Relaxed structures from a DFT study of Cl on O's site in amorphous In-Zn oxide (In:Zn = 1:2)

They can include metastable forms and reference structures, such as a clean host or a free molecule. Learned potentials proposed many of the starting structures, and made any amorphous part.

A periodic cell (ClIn24O83Zn48, charge +1), relaxed in r2SCAN:
156
Lattice="12.443 0 0 0 12.443 0 0 0 12.443" pbc="T T T"
O 8.84 5.941 0.095
O 1.573 6.481 0.101
O 8.998 9.581 0.204
O 3.684 10.725 0.407
Zn 7.738 1.822 0.529
In 3.798 6.096 0.521
In 11.086 9.454 0.554
In 4.35 0.29 0.711
O 2.1 0.308 1.034
Zn 0.709 1.674 1.144
O 4.158 8.158 1.075
O 4.792 2.295 1.189
O 8.55 0.105 1.279
O 11.131 1.975 1.253
O 11.273 7.505 1.444
O 0.731 9.584 1.371
O 6.592 10.395 1.406
O 5.812 5.789 1.524
Zn 6.086 7.859 1.477
O 0.766 3.741 1.674
In 10.534 0.001 1.831
Zn 3.201 3.234 1.759
In 1.029 7.539 1.81
In 7.866 5.117 1.869
O 7.58 2.975 2.115
Zn 11.323 3.602 2.326
In 8.397 9.676 2.267
O 3.296 5.15 2.443
O 7.827 7.675 2.359
In 3.722 9.862 2.436
O 10.449 10.29 2.554
O 9.841 4.861 2.698
Zn 6.562 11.807 2.717
O 0.019 0.077 2.834
O 4.448 11.974 2.805
Zn 5.761 2.457 2.866
Zn 2.366 0.198 3.032
Zn 10.674 6.586 3.008
Zn 0.324 10.579 3.015
O 2.511 2.106 3.232
Zn 1.517 4.735 3.171
O 0.169 6.156 3.256
O 2.421 7.916 3.415
In 5.088 5.442 3.535
Zn 8.306 1.736 3.567
O 2.236 10.824 3.744
O 6.501 0.919 3.847
O 5.076 9.03 3.784
O 9.872 0.604 3.98
O 7.213 5.35 3.984
O 7.797 10.706 3.99
O 11.391 3.193 4.266
Zn 7.973 7.117 4.272
O 5.009 3.497 4.419
O 12.39 9.208 4.394
Zn 10.497 9.393 4.426
In 11.892 1.13 4.545
Zn 9.541 4.15 4.51
O 9.938 7.495 4.538
Zn 4.76 0.137 4.72
In 0.83 7.347 4.803
Zn 6.399 9.784 4.996
In 2.944 2.793 5.136
O 1.862 4.737 5.102
O 8.266 2.88 5.173
In 3.777 8.215 5.16
Zn 8.907 11.78 5.156
O 4.668 6.304 5.431
Zn 1.308 10.255 5.418
Zn 6.602 3.867 5.615
O 7.317 8.185 5.717
O 0.835 2.169 5.829
O 0.146 11.839 5.775
In 12.326 4.201 5.929
O 3.595 1.009 6.049
O 9.917 10.302 6.033
O 5.685 11.358 5.973
O 10.198 4.841 6.196
O 1.945 8.422 6.23
Zn 10.489 6.771 6.305
Zn 3.331 5.367 6.464
O 12.44 6.352 6.455
Zn 8.488 2.022 6.83
Zn 6.242 6.975 6.823
Zn 6.513 0.413 6.942
O 4.829 8.662 6.901
Zn 8.569 9.114 6.88
O 8.463 0.097 6.955
O 7.126 5.112 7.147
Zn 11.176 11.289 7.122
In 1.269 0.635 7.156
O 3.204 3.592 7.162
O 6.279 2.41 7.269
Cl 2.499 10.919 7.491
Zn 9.058 4.525 7.726
Zn 1.335 7.221 7.723
O 9.608 7.688 7.725
In 5.28 10.454 7.881
In 4.278 1.917 8.014
O 12.244 3.714 8.035
O 11.829 0.401 8.146
O 3.057 6.369 8.126
O 7.404 10.102 8.145
O 9.21 2.665 8.448
Zn 11.15 2.178 8.534
Zn 1.717 3.439 8.489
O 5.322 0.065 8.556
Zn 6.32 4.028 8.641
Zn 4.279 7.763 8.641
O 2.263 1.58 8.737
Zn 8.696 11.439 8.656
O 6.279 7.43 8.859
Zn 8.213 6.649 8.98
O 10.7 10.495 8.957
O 0.113 7.286 9.209
O 9.807 5.369 9.374
In 10.638 8.442 9.44
In 11.886 5.251 9.482
O 4.126 9.526 9.499
O 4.644 3.518 9.603
Zn 2.322 10.308 9.706
Zn 3.424 5.173 9.757
Zn 7.062 9.094 9.838
O 1.506 4.725 9.947
O 7.181 5.073 10.037
Zn 8.936 1.634 10.193
O 8.708 8.118 10.218
In 11.459 12.011 10.299
O 10.941 1.571 10.373
O 1.197 11.755 10.445
O 8.778 12.166 10.405
Zn 5.529 12.429 10.458
Zn 1.972 1.153 10.662
Zn 6.028 6.419 10.687
O 6.172 10.54 10.841
O 4.123 6.592 10.892
Zn 8.786 4.638 11.014
O 3.878 0.953 11.129
Zn 0.927 7.689 11.053
O 2.055 9.204 11.236
O 11.414 8.096 11.376
Zn 4.421 2.808 11.469
O 11.527 4.735 11.58
In 4.534 9.19 11.626
O 0.837 2.288 11.697
O 8.839 2.846 11.7
Zn 10.985 2.714 11.902
O 6.373 7.945 11.872
O 6.378 0.597 12.131
In 1.174 4.332 12.06
Zn 8.331 7.8 12.109
In 7.699 11.302 12.144
O 3.273 4.118 12.316
Zn 10.797 6.355 12.401
In 1.508 10.988 12.435
O 11.588 11.443 12.392

A periodic cell (ClIn24O83Zn48, charge +1), relaxed in HSE06:
156
Lattice="12.443 0 0 0 12.443 0 0 0 12.443" pbc="T T T"
O 8.837 5.942 0.113
O 1.568 6.487 0.109
O 8.999 9.591 0.201
O 3.679 10.723 0.417
Zn 7.757 1.818 0.526
In 3.791 6.103 0.524
In 11.077 9.454 0.549
In 4.341 0.293 0.711
O 2.088 0.298 1.02
Zn 0.707 1.675 1.121
O 4.164 8.163 1.07
O 11.14 1.968 1.25
O 4.766 2.292 1.196
O 8.579 0.104 1.254
O 11.276 7.509 1.437
O 0.718 9.579 1.36
O 6.603 10.408 1.4
O 5.815 5.786 1.534
Zn 6.091 7.842 1.466
O 0.782 3.744 1.669
In 10.538 0.004 1.84
Zn 3.187 3.243 1.765
In 1.022 7.545 1.804
In 7.868 5.107 1.883
O 7.578 2.979 2.111
Zn 11.337 3.59 2.331
In 8.394 9.696 2.253
O 3.302 5.162 2.441
O 7.828 7.707 2.36
In 3.721 9.867 2.437
O 10.438 10.294 2.546
O 9.844 4.856 2.705
Zn 6.548 11.802 2.723
O 0.006 0.075 2.843
O 4.444 11.976 2.799
Zn 5.757 2.453 2.858
Zn 2.362 0.201 3.011
Zn 10.676 6.585 3
Zn 0.324 10.576 3.003
O 2.516 2.103 3.247
Zn 1.522 4.756 3.173
O 0.178 6.176 3.255
O 2.404 7.926 3.408
In 5.084 5.436 3.532
Zn 8.295 1.739 3.58
O 2.234 10.825 3.723
O 6.497 0.92 3.842
O 5.045 9.049 3.799
O 9.877 0.612 3.987
O 7.202 5.37 3.974
O 7.796 10.7 3.986
O 11.413 3.187 4.272
Zn 7.978 7.134 4.262
O 5.013 3.506 4.415
O 12.383 9.229 4.401
Zn 10.491 9.399 4.428
In 11.896 1.126 4.548
Zn 9.573 4.136 4.521
O 9.946 7.497 4.535
Zn 4.763 0.134 4.723
In 0.819 7.381 4.79
Zn 6.393 9.782 4.992
In 2.943 2.785 5.141
O 1.861 4.705 5.104
O 8.273 2.89 5.178
In 3.77 8.209 5.161
Zn 8.904 11.779 5.155
O 4.652 6.306 5.414
Zn 1.317 10.271 5.404
Zn 6.62 3.894 5.599
O 7.319 8.188 5.717
O 0.826 2.157 5.84
O 0.151 11.848 5.784
In 12.339 4.197 5.933
O 9.915 10.309 6.04
O 5.673 11.35 5.979
O 3.599 1.014 6.052
O 10.228 4.841 6.199
O 1.946 8.427 6.216
Zn 10.501 6.772 6.304
O 0.015 6.356 6.425
Zn 3.326 5.362 6.462
Zn 8.444 2.02 6.842
Zn 6.245 6.979 6.819
O 4.819 8.661 6.898
Zn 8.571 9.108 6.887
O 8.445 0.096 6.951
Zn 6.498 0.389 6.969
Zn 11.188 11.281 7.132
In 1.279 0.635 7.156
O 3.21 3.585 7.159
O 7.142 5.11 7.153
O 6.283 2.396 7.288
Cl 2.495 10.916 7.491
Zn 9.09 4.516 7.728
Zn 1.325 7.216 7.712
O 9.627 7.693 7.73
In 5.273 10.444 7.877
In 4.28 1.92 8.012
O 12.244 3.717 8.038
O 3.051 6.372 8.122
O 7.388 10.093 8.147
O 11.861 0.388 8.157
O 9.231 2.657 8.434
Zn 11.162 2.161 8.542
Zn 1.718 3.434 8.484
O 5.299 0.051 8.563
Zn 6.324 4.025 8.643
Zn 4.279 7.762 8.64
O 2.271 1.578 8.729
Zn 8.673 11.442 8.655
O 6.275 7.421 8.854
Zn 8.215 6.641 8.991
O 10.699 10.5 8.982
O 0.099 7.278 9.205
O 9.819 5.368 9.376
In 10.63 8.444 9.445
In 11.89 5.248 9.487
O 4.138 9.522 9.508
O 4.642 3.514 9.599
Zn 2.342 10.312 9.713
Zn 3.417 5.174 9.762
Zn 7.055 9.088 9.84
O 1.502 4.72 9.947
O 7.184 5.073 10.04
Zn 8.935 1.633 10.184
O 8.707 8.115 10.216
In 11.517 11.997 10.289
O 10.933 1.523 10.374
O 8.655 12.192 10.386
O 1.222 11.757 10.459
Zn 5.537 12.423 10.468
Zn 1.987 1.155 10.661
Zn 6.026 6.422 10.685
O 4.127 6.573 10.905
O 6.165 10.53 10.86
Zn 8.783 4.642 11.024
O 3.886 0.958 11.14
Zn 0.918 7.697 11.054
O 2.046 9.211 11.234
O 11.405 8.102 11.37
Zn 4.417 2.816 11.477
O 11.538 4.737 11.575
In 4.552 9.206 11.641
O 0.836 2.299 11.682
O 8.854 2.844 11.692
Zn 10.993 2.694 11.889
O 6.373 7.946 11.868
In 1.177 4.335 12.059
Zn 8.331 7.807 12.109
In 7.689 11.311 12.146
O 6.36 0.591 12.166
O 3.267 4.132 12.317
Zn 10.795 6.355 12.396
In 1.509 10.973 12.437
O 11.599 11.422 12.371

A periodic cell (ClIn24O83Zn48, charge -1), relaxed in r2SCAN:
156
Lattice="12.443 0 0 0 12.443 0 0 0 12.443" pbc="T T T"
O 11.574 11.471 0.003
O 8.841 5.986 0.098
In 1.61 10.954 0.061
O 1.5 6.455 0.166
O 8.918 9.582 0.223
O 3.767 10.78 0.318
Zn 7.731 1.791 0.535
In 4.377 0.398 0.628
In 3.737 6.122 0.573
In 11.041 9.486 0.594
O 2.161 0.324 1.055
Zn 0.686 1.609 1.148
O 4.116 8.191 1.07
O 11.088 1.956 1.245
O 4.839 2.399 1.18
O 8.499 0.027 1.309
O 0.694 9.591 1.373
O 11.251 7.518 1.474
Zn 6.066 7.804 1.469
O 6.498 10.348 1.506
O 5.795 5.772 1.575
O 0.766 3.685 1.687
Zn 3.207 3.224 1.788
In 7.886 5.177 1.902
In 1.004 7.567 1.869
In 10.512 12.423 1.877
O 7.667 3.019 2.1
Zn 11.325 3.573 2.334
In 8.341 9.618 2.329
In 4.184 10.045 2.301
O 7.842 7.605 2.392
O 3.292 5.12 2.477
O 10.371 10.274 2.569
O 9.854 4.849 2.749
Zn 6.776 11.936 2.668
O 4.601 12.14 2.738
O 0.04 0.068 2.805
Zn 5.833 2.556 2.828
Zn 10.659 6.595 3.042
Zn 0.525 10.625 3.021
Zn 2.579 0.188 3.051
Zn 1.493 4.754 3.164
O 2.532 2.093 3.267
O 0.119 6.131 3.297
O 2.417 7.657 3.453
Zn 8.413 1.867 3.641
In 5.066 5.47 3.575
O 5.225 8.891 3.677
O 2.447 10.768 3.673
O 6.642 1.039 3.8
O 9.935 0.64 3.987
O 7.198 5.382 4.048
O 7.781 10.716 4.043
O 11.488 3.162 4.287
Zn 8.002 7.133 4.326
O 0.061 9.199 4.311
O 5.049 3.525 4.424
Zn 10.618 9.426 4.408
In 12.018 1.106 4.566
Zn 9.644 4.108 4.566
O 9.975 7.536 4.582
Zn 5.028 0.397 4.716
In 0.855 7.304 4.852
In 3.781 8.225 4.994
O 1.864 4.741 5.11
Zn 6.324 9.769 5.094
In 2.964 2.83 5.16
Zn 8.956 11.806 5.154
O 8.304 2.94 5.278
Zn 1.458 10.232 5.414
O 4.703 6.343 5.506
Zn 6.681 4.022 5.627
O 0.278 11.797 5.702
O 7.354 8.218 5.752
O 5.529 11.372 5.848
O 0.933 2.078 5.928
O 3.752 1.098 6.026
In 12.398 4.144 5.993
O 10.047 10.35 6.02
O 10.318 4.853 6.205
O 2.032 8.466 6.176
Zn 10.563 6.778 6.337
Zn 3.303 5.432 6.517
O 0.065 6.351 6.529
O 4.722 9.013 6.684
Zn 6.272 7.007 6.805
Zn 8.685 9.151 6.838
O 8.48 0.075 6.941
Zn 8.035 1.922 6.937
In 1.582 0.383 7.127
Zn 11.293 11.31 7.11
O 3.205 3.648 7.18
O 7.342 5.324 7.223
O 6.282 2.774 7.341
In 3.944 10.951 7.323
Zn 6.687 11.833 7.319
Zn 9.156 4.422 7.693
O 9.711 7.741 7.727
Zn 1.267 7.303 7.82
In 4.412 2.006 7.993
O 7.552 10.192 8.026
O 12.226 3.604 8.075
O 3.037 6.517 8.124
O 12.028 0.308 8.176
Cl 0.423 9.662 8.167
O 9.222 2.583 8.35
Zn 4.228 8.047 8.329
O 5.23 0.065 8.457
Zn 11.124 2.01 8.461
Zn 1.722 3.347 8.497
O 2.388 1.55 8.719
Zn 6.335 4.215 8.674
O 6.106 7.501 8.768
Zn 8.813 11.465 8.794
Zn 8.222 6.626 8.885
O 3.889 9.691 9.302
O 10.461 10.633 9.327
O 9.781 5.308 9.379
O 0.059 7.104 9.362
In 11.855 5.132 9.519
In 10.595 8.495 9.496
Zn 6.9 9.196 9.549
O 4.625 3.711 9.61
Zn 3.358 5.329 9.73
Zn 2.121 10.261 9.659
O 1.516 4.644 9.957
Zn 8.787 1.687 10.105
O 7.158 5.215 10.082
O 8.574 8.157 10.096
O 7.967 12.409 10.227
O 10.775 1.453 10.35
Zn 5.719 12.394 10.337
In 11.658 12.039 10.353
Zn 5.928 6.535 10.62
O 1.305 11.793 10.551
Zn 2.093 1.198 10.651
O 6.062 10.431 10.819
Zn 8.746 4.671 11.036
O 4.034 6.695 10.966
O 4.001 1.081 11.065
Zn 0.887 7.656 11.102
O 2.049 9.168 11.287
Zn 4.423 2.95 11.417
O 11.352 8.144 11.418
In 4.388 9.108 11.497
O 11.492 4.684 11.632
O 0.793 2.212 11.67
O 8.785 2.85 11.676
Zn 10.905 2.644 11.872
O 6.317 7.921 11.926
Zn 8.262 7.824 11.982
In 1.145 4.277 12.071
In 7.549 11.202 12.162
O 6.346 0.527 12.254
O 3.229 4.14 12.359
Zn 10.796 6.364 12.421

A periodic cell (ClIn24O83Zn48, charge -1), relaxed in HSE06:
156
Lattice="12.443 0 0 0 12.443 0 0 0 12.443" pbc="T T T"
O 11.54 11.467 0.001
O 8.839 5.982 0.114
In 1.626 10.942 0.061
O 1.499 6.466 0.177
O 8.912 9.591 0.218
O 3.771 10.778 0.324
Zn 7.745 1.792 0.532
In 4.377 0.398 0.631
In 3.732 6.134 0.578
In 11.028 9.491 0.588
O 2.155 0.308 1.048
Zn 0.686 1.607 1.146
O 4.125 8.195 1.064
O 11.091 1.954 1.25
O 4.821 2.391 1.183
O 8.505 0.029 1.309
O 0.684 9.595 1.354
O 11.253 7.529 1.466
Zn 6.071 7.8 1.457
O 6.504 10.354 1.496
O 5.805 5.776 1.588
O 0.779 3.696 1.692
Zn 3.205 3.238 1.795
In 7.888 5.173 1.916
In 0.992 7.579 1.862
In 10.509 12.425 1.877
O 7.664 3.027 2.095
Zn 11.339 3.565 2.348
In 8.335 9.636 2.314
In 4.184 10.051 2.298
O 7.843 7.632 2.391
O 3.306 5.138 2.477
O 10.355 10.277 2.557
Zn 6.776 11.938 2.662
O 4.603 12.134 2.73
O 0.023 0.075 2.808
Zn 5.833 2.557 2.819
O 9.854 4.848 2.756
Zn 2.589 0.191 3.035
Zn 10.659 6.596 3.032
Zn 0.526 10.633 3.002
Zn 1.505 4.787 3.165
O 2.541 2.094 3.273
O 0.123 6.152 3.293
O 2.395 7.669 3.446
Zn 8.406 1.864 3.643
In 5.075 5.466 3.575
O 5.194 8.906 3.681
O 2.442 10.771 3.653
O 6.637 1.041 3.792
O 9.935 0.64 3.991
O 7.198 5.396 4.045
O 7.776 10.713 4.035
O 11.493 3.153 4.3
Zn 8.003 7.151 4.317
O 0.048 9.223 4.3
O 5.051 3.534 4.416
Zn 10.605 9.431 4.399
In 12.015 1.1 4.569
Zn 9.657 4.11 4.579
O 9.979 7.535 4.58
Zn 5.045 0.395 4.729
In 0.832 7.343 4.836
In 3.766 8.219 4.989
O 1.859 4.713 5.11
Zn 6.311 9.768 5.087
In 2.952 2.82 5.162
Zn 8.948 11.803 5.158
O 8.309 2.942 5.276
Zn 1.458 10.249 5.395
O 4.691 6.347 5.491
Zn 6.683 4.01 5.625
O 0.273 11.807 5.703
O 7.349 8.222 5.754
O 0.927 2.062 5.931
O 5.526 11.369 5.864
O 3.766 1.115 6.021
In 12.405 4.14 5.992
O 10.041 10.351 6.019
O 10.338 4.848 6.215
O 2.022 8.477 6.151
Zn 10.568 6.774 6.335
Zn 3.293 5.43 6.509
O 0.075 6.356 6.495
O 4.689 9.024 6.673
Zn 6.279 6.999 6.8
Zn 8.688 9.143 6.845
O 8.46 0.069 6.947
Zn 8.042 1.922 6.938
In 1.576 0.377 7.138
Zn 11.313 11.286 7.11
O 3.209 3.644 7.171
O 7.355 5.322 7.237
O 6.282 2.771 7.345
In 3.935 10.958 7.318
Zn 6.68 11.814 7.34
Zn 9.178 4.407 7.702
O 9.725 7.739 7.732
Zn 1.253 7.293 7.809
In 4.409 2.005 7.976
O 7.56 10.182 8.042
O 12.236 3.616 8.073
O 3.027 6.52 8.115
O 12.039 0.292 8.184
Cl 0.436 9.647 8.171
O 9.24 2.564 8.346
Zn 4.22 8.059 8.321
O 5.223 0.074 8.463
Zn 11.15 2.003 8.467
Zn 1.732 3.348 8.497
O 2.392 1.548 8.715
Zn 6.328 4.212 8.677
O 6.091 7.496 8.759
Zn 8.816 11.453 8.805
Zn 8.226 6.604 8.893
O 3.891 9.699 9.308
O 10.476 10.619 9.319
O 9.794 5.293 9.387
O 0.05 7.094 9.365
In 11.863 5.126 9.53
In 10.588 8.487 9.498
O 4.617 3.709 9.605
Zn 6.898 9.181 9.554
Zn 3.349 5.338 9.733
Zn 2.122 10.261 9.665
O 1.514 4.639 9.965
Zn 8.815 1.674 10.108
O 7.156 5.208 10.088
O 8.578 8.137 10.094
O 7.992 12.396 10.249
Zn 5.697 12.382 10.347
O 10.801 1.438 10.352
In 11.651 12.019 10.36
Zn 2.087 1.184 10.648
Zn 5.926 6.539 10.613
O 1.289 11.783 10.571
O 6.064 10.428 10.828
Zn 8.74 4.67 11.047
O 4.036 6.688 10.978
O 3.993 1.078 11.083
Zn 0.883 7.664 11.105
O 2.06 9.168 11.291
Zn 4.404 2.952 11.414
O 11.346 8.153 11.413
In 4.395 9.114 11.504
O 11.509 4.689 11.633
O 0.807 2.226 11.679
O 8.8 2.843 11.67
Zn 10.923 2.635 11.873
O 6.316 7.926 11.915
Zn 8.259 7.827 11.984
In 1.152 4.282 12.079
In 7.547 11.211 12.161
O 6.342 0.524 12.261
O 3.228 4.159 12.363
Zn 10.793 6.367 12.419
